Relaxed structures: SrCu2O4

In SrCu2O4, one O atom in 16 was replaced by S or Se. All runs used one cell of 28 atoms, in which the atoms and the lattice relaxed.

SrCu2O4 (I41/a), relaxed in HSE06:
{"group": "I4_1/a", "origin": 2, "cell": {"a": 5.968, "c": 9.406}, "sites": [["Cu", "8d", 0, 0, 0.5], ["O", "16f", 0.142, 0.0085, 0.3281], ["Sr", "4a", 0, 0.25, 0.125]]}

SrCu2O4 (I41/a), relaxed in r2SCAN+rVV10:
{"group": "I4_1/a", "origin": 2, "cell": {"a": 5.917, "c": 9.462}, "sites": [["Cu", "8d", 0, 0, 0.5], ["O", "16f", 0.1416, 0.0116, 0.3279], ["Sr", "4a", 0, 0.25, 0.125]]}

S substituting for O in SrCu2O4 (I41/a), 1 in 16, relaxed in HSE06:
28
Lattice="-6.0469 -0.0134 0.0405 -0.0134 -6.0833 -0.0234 -0.0648 0.0374 9.512" pbc="T T T"
O -4.559 -2.113 0.417
O -1.565 -3.821 0.471
Cu -3.064 -4.567 1.218
Cu -2.999 -1.525 1.17
O -4.556 -5.347 1.942
O -1.486 -0.775 1.923
Sr -0.081 -2.844 2.162
O -2.169 -4.5 2.819
O -3.802 -1.758 2.778
Cu -4.471 -0.234 3.538
Cu -1.54 -6.05 3.558
S -5.223 -4.507 4.277
O -0.836 -1.532 4.277
Sr -2.842 -2.976 4.784
O -1.654 -5.261 5.241
O -4.457 -1.03 5.194
Cu -6.046 -1.534 5.965
Cu -0.177 -4.566 6.093
O -1.563 -2.107 6.711
O -4.631 -3.911 6.777
Sr -3.138 -6.054 7.144
O -5.221 -1.443 7.588
O -1.104 -4.557 7.679
Cu -4.62 -3 8.354
Cu -1.624 -2.958 8.351
O -4.03 -4.558 9.127
O -2.193 -1.377 9.072
Sr -0.102 -5.979 9.468

S substituting for O in SrCu2O4 (I41/a), 1 in 16, relaxed in PBEsol:
28
Lattice="-6 -0.0281 0.0422 -0.0282 -6.0386 -0.0205 -0.0668 0.0323 9.5433" pbc="T T T"
O -4.539 -2.085 0.416
O -1.544 -3.819 0.469
Cu -3.056 -4.537 1.226
Cu -2.971 -1.516 1.175
O -1.452 -0.773 1.922
O -4.572 -5.258 1.984
Sr -0.072 -2.836 2.16
O -2.141 -4.444 2.826
O -3.782 -1.771 2.789
Cu -1.542 -6.01 3.572
Cu -4.433 -0.245 3.559
S -5.197 -4.479 4.31
O -0.827 -1.546 4.28
Sr -2.814 -2.964 4.798
O -4.406 -1.052 5.221
O -1.687 -5.235 5.266
Cu -6.005 -1.541 5.987
Cu -0.2 -4.553 6.118
O -1.578 -2.083 6.734
O -4.594 -3.91 6.784
Sr -3.111 0.01 7.193
O -5.185 -1.431 7.622
O -1.13 -4.559 7.702
Cu -4.593 -2.996 8.381
Cu -1.622 -2.946 8.378
O -2.162 -1.356 9.104
O -4.027 -4.565 9.158
Sr -0.12 -5.937 9.504

S substituting for O in SrCu2O4 (I41/a), 1 in 16, relaxed in r2SCAN:
28
Lattice="-6.0249 -0.0292 0.0409 -0.0293 -6.0676 -0.0259 -0.0648 0.0409 9.5723" pbc="T T T"
O -4.55 -2.106 0.415
O -1.557 -3.828 0.463
Cu -3.064 -4.562 1.222
Cu -2.986 -1.523 1.179
O -1.47 -0.771 1.935
O -4.566 -5.329 1.958
Sr -0.076 -2.849 2.168
O -2.162 -4.474 2.829
O -3.792 -1.771 2.794
Cu -1.553 -6.036 3.579
Cu -4.452 -0.245 3.563
S -5.218 -4.504 4.319
O -0.83 -1.54 4.3
Sr -2.83 -2.978 4.815
O -4.431 -1.051 5.227
O -1.683 -5.259 5.277
Cu -6.029 -1.541 6.002
Cu -0.198 -4.561 6.132
O -4.626 -3.912 6.82
O -1.576 -2.088 6.756
Sr -3.153 -6.049 7.188
O -5.209 -1.435 7.638
O -1.128 -4.557 7.714
Cu -4.612 -2.998 8.407
Cu -1.627 -2.949 8.4
O -2.177 -1.362 9.135
O -4.031 -4.565 9.183
Sr -0.118 -5.958 9.525

S substituting for O in SrCu2O4 (I41/a), 1 in 16, relaxed in r2SCAN+rVV10:
28
Lattice="-5.9851 -0.0369 0.0391 -0.037 -6.0308 -0.027 -0.0615 0.0422 9.5707" pbc="T T T"
O -4.529 -2.104 0.416
O -1.548 -3.804 0.462
Cu -3.052 -4.538 1.219
Cu -2.969 -1.517 1.178
O -1.457 -0.76 1.931
O -4.555 -5.303 1.955
Sr -0.079 -2.837 2.165
O -2.159 -4.44 2.829
O -3.765 -1.777 2.795
Cu -1.55 -6.002 3.577
Cu -4.422 -0.251 3.562
S -5.189 -4.475 4.318
O -0.814 -1.539 4.293
Sr -2.809 -2.965 4.817
O -4.392 -1.043 5.23
O -1.682 -5.24 5.278
Cu -5.988 -1.537 6
Cu -0.2 -4.536 6.13
O -4.59 -3.881 6.808
O -1.572 -2.079 6.752
Sr -3.139 -6.014 7.185
O -5.181 -1.42 7.639
O -1.12 -4.537 7.714
Cu -4.583 -2.982 8.402
Cu -1.618 -2.93 8.397
O -2.166 -1.345 9.131
O -4.004 -4.549 9.174
Sr -0.123 -5.922 9.525

Se substituting for O in SrCu2O4 (I41/a), 1 in 16, relaxed in HSE06:
28
Lattice="-6.0769 -0.0257 0.0471 -0.0255 -6.1191 -0.0345 -0.0755 0.0548 9.5415" pbc="T T T"
O -4.58 -2.107 0.402
O -1.618 -3.82 0.477
Cu -3.102 -4.601 1.225
Cu -3.013 -1.542 1.163
O -1.51 -0.762 1.923
O -4.582 -5.41 1.958
Sr -0.108 -2.802 2.102
O -2.188 -4.529 2.819
O -3.804 -1.838 2.765
Cu -4.473 -0.317 3.54
Cu -1.562 -6.08 3.558
Se -5.219 -4.517 4.277
O -0.816 -1.525 4.276
Sr -2.778 -2.968 4.793
O -4.465 -1.088 5.211
O -1.679 -5.298 5.25
Cu -6.067 -1.549 5.986
Cu -0.229 -4.594 6.152
O -1.564 -2.093 6.736
O -4.702 -3.941 6.821
Sr -3.186 -6.081 7.158
O -5.252 -1.446 7.609
O -1.196 -4.565 7.724
Cu -4.67 -3.008 8.385
Cu -1.667 -2.948 8.381
O -2.207 -1.355 9.099
O -4.1 -4.568 9.174
Sr -0.138 -5.973 9.48

Se substituting for O in SrCu2O4 (I41/a), 1 in 16, relaxed in PBEsol:
28
Lattice="-6.0263 -0.0529 0.0475 -0.0528 -6.0714 -0.0296 -0.0748 0.0462 9.5716" pbc="T T T"
O -4.555 -2.081 0.398
O -1.606 -3.823 0.475
Cu -3.105 -4.574 1.235
Cu -2.983 -1.537 1.167
O -1.473 -0.764 1.921
O -4.617 -5.302 2.018
Sr -0.091 -2.807 2.089
O -2.164 -4.475 2.825
O -3.784 -1.855 2.773
Cu -1.572 -6.043 3.57
Cu -4.435 -0.335 3.561
Se -5.194 -4.485 4.326
O -0.796 -1.542 4.274
Sr -2.74 -2.956 4.798
O -4.41 -1.119 5.236
O -1.726 -5.277 5.275
Cu -6.023 -1.569 6.007
Cu -0.272 -4.593 6.187
O -4.681 -3.959 6.823
O -1.578 -2.077 6.756
Sr -3.148 0.004 7.217
O -5.215 -1.445 7.641
O -1.241 -4.579 7.749
Cu -4.646 -3.017 8.409
Cu -1.669 -2.944 8.406
O -2.168 -1.34 9.131
O -4.108 -4.59 9.206
Sr -0.167 -5.933 9.519

Se substituting for O in SrCu2O4 (I41/a), 1 in 16, relaxed in r2SCAN:
28
Lattice="-6.0533 -0.0481 0.0471 -0.048 -6.1032 -0.0363 -0.0745 0.0569 9.6008" pbc="T T T"
O -4.567 -2.101 0.399
O -1.613 -3.831 0.469
Cu -3.106 -4.599 1.228
Cu -2.998 -1.541 1.171
O -1.491 -0.76 1.935
O -4.599 -5.392 1.976
Sr -0.098 -2.815 2.103
O -2.184 -4.505 2.828
O -3.795 -1.851 2.78
Cu -1.58 -6.068 3.578
Cu -4.453 -0.329 3.563
Se -5.218 -4.514 4.33
O -0.807 -1.533 4.296
Sr -2.764 -2.97 4.818
O -4.439 -1.113 5.241
O -1.718 -5.299 5.288
Cu -6.05 -1.563 6.023
Cu -0.263 -4.595 6.196
O -1.578 -2.079 6.779
O -4.71 -3.955 6.865
Sr -3.209 -6.084 7.202
O -5.24 -1.444 7.658
O -1.231 -4.572 7.758
Cu -4.664 -3.012 8.437
Cu -1.672 -2.943 8.429
O -4.104 -4.583 9.228
O -2.184 -1.343 9.162
Sr -0.158 -5.954 9.539

Se substituting for O in SrCu2O4 (I41/a), 1 in 16, relaxed in r2SCAN+rVV10:
28
Lattice="-6.0107 -0.0561 0.0427 -0.056 -6.0666 -0.0375 -0.067 0.0583 9.5968" pbc="T T T"
O -4.545 -2.1 0.398
O -1.603 -3.808 0.466
Cu -3.093 -4.576 1.224
Cu -2.981 -1.536 1.169
O -1.48 -0.748 1.931
O -4.585 -5.371 1.969
Sr -0.104 -2.804 2.1
O -2.18 -4.471 2.827
O -3.767 -1.861 2.778
Cu -1.575 -6.033 3.575
Cu -4.422 -0.338 3.559
Se -5.186 -4.485 4.318
O -0.789 -1.532 4.289
Sr -2.742 -2.959 4.822
O -4.395 -1.104 5.242
O -1.711 -5.279 5.287
Cu -6.004 -1.557 6.017
Cu -0.257 -4.569 6.192
O -4.662 -3.923 6.844
O -1.571 -2.069 6.774
Sr -3.19 -6.048 7.196
O -5.207 -1.429 7.655
O -1.216 -4.55 7.756
Cu -4.627 -2.997 8.427
Cu -1.658 -2.924 8.423
O -4.07 -4.568 9.215
O -2.169 -1.326 9.156
Sr -0.159 -5.918 9.537
